Relaxed crystal structures

NaVO3 (Cc), relaxed in r2SCAN:
{"group": "Cc", "cell": {"a": 9.941, "b": 5.098, "c": 5.143, "beta": 122.98}, "sites": [["Na", "4a", 0.25, 0.2587, 0.22], ["V", "4a", 0.0043, 0.7509, 0.9806], ["O", "4a", 0.2005, 0.7966, 0.1983], ["O", "4a", 0.9423, -0.0348, 0.6752], ["O", "4a", 0.9848, 0.4563, 0.7923]]}

GaAlO3 (Cc), relaxed in r2SCAN:
{"group": "Cc", "cell": {"a": 9.837, "b": 5.605, "c": 5.003, "beta": 90.86}, "sites": [["Al", "4a", 0.165, 0.1589, 0.295], ["Ga", "4a", 0.833, 0.1663, 0.3006], ["O", "4a", 0.2127, 0.1155, 0.6363], ["O", "4a", 0.7786, 0.1296, 0.6534], ["O", "4a", 0.0019, 0.2305, 0.2187]]}

ZnSiO3 (P21), relaxed in r2SCAN:
{"group": "P2_1", "cell": {"a": 7.786, "b": 5.064, "c": 6.698, "beta": 97.28}, "sites": [["Zn", "2a", 0.6274, 0.0021, 0.5205], ["Zn", "2a", 0.6232, 0, 0.0169], ["Si", "2a", 0.9594, -0.0284, 0.8646], ["Si", "2a", 0.2918, 0.002, 0.7159], ["O", "2a", 0.9939, 0.268, 0.9507], ["O", "2a", 0.3189, 0.3214, 0.7225], ["O", "2a", 0.914, 0.4234, 0.3075], ["O", "2a", 0.2445, 0.44, 0.2149], ["O", "2a", 0.6165, 0.3829, 0.4689], ["O", "2a", 0.6139, 0.3796, 0.0724]]}

LiVO3 (P21), relaxed in r2SCAN:
{"group": "P2_1", "cell": {"a": 7.947, "b": 5.212, "c": 6.823, "beta": 100.93}, "sites": [["Li", "2a", 0.5997, 0.0018, 0.5033], ["Li", "2a", 0.598, 0.0021, 0.0395], ["V", "2a", 0.9399, 0.0214, 0.8577], ["V", "2a", 0.2864, 0.003, 0.6994], ["O", "2a", 0.9744, 0.3479, 0.9252], ["O", "2a", 0.3245, 0.3189, 0.7119], ["O", "2a", 0.9518, 0.4478, 0.3279], ["O", "2a", 0.2629, 0.4587, 0.209], ["O", "2a", 0.6307, 0.3727, 0.4845], ["O", "2a", 0.6216, 0.3683, 0.0844]]}

LiVO3 (Cc), relaxed in r2SCAN:
{"group": "Cc", "cell": {"a": 9.762, "b": 5.926, "c": 5.255, "beta": 90.06}, "sites": [["Li", "4a", 0.18, 0.3542, 0.02], ["V", "4a", 0.0316, 0.1507, 0.5026], ["O", "4a", 0.1211, 0.3608, 0.378], ["O", "4a", 0.8694, 0.1994, 0.4671], ["O", "4a", 0.0742, 0.1061, 0.8335]]}

LiVO3 (R3c), relaxed in HSEsol:
{"group": "R3c", "cell": {"a": 4.895, "c": 13.228}, "sites": [["Li", "6a", 0, 0, 0.28], ["V", "6a", 0, 0, 0.0035], ["O", "18b", 0.0517, 0.3326, 0.0579]]}
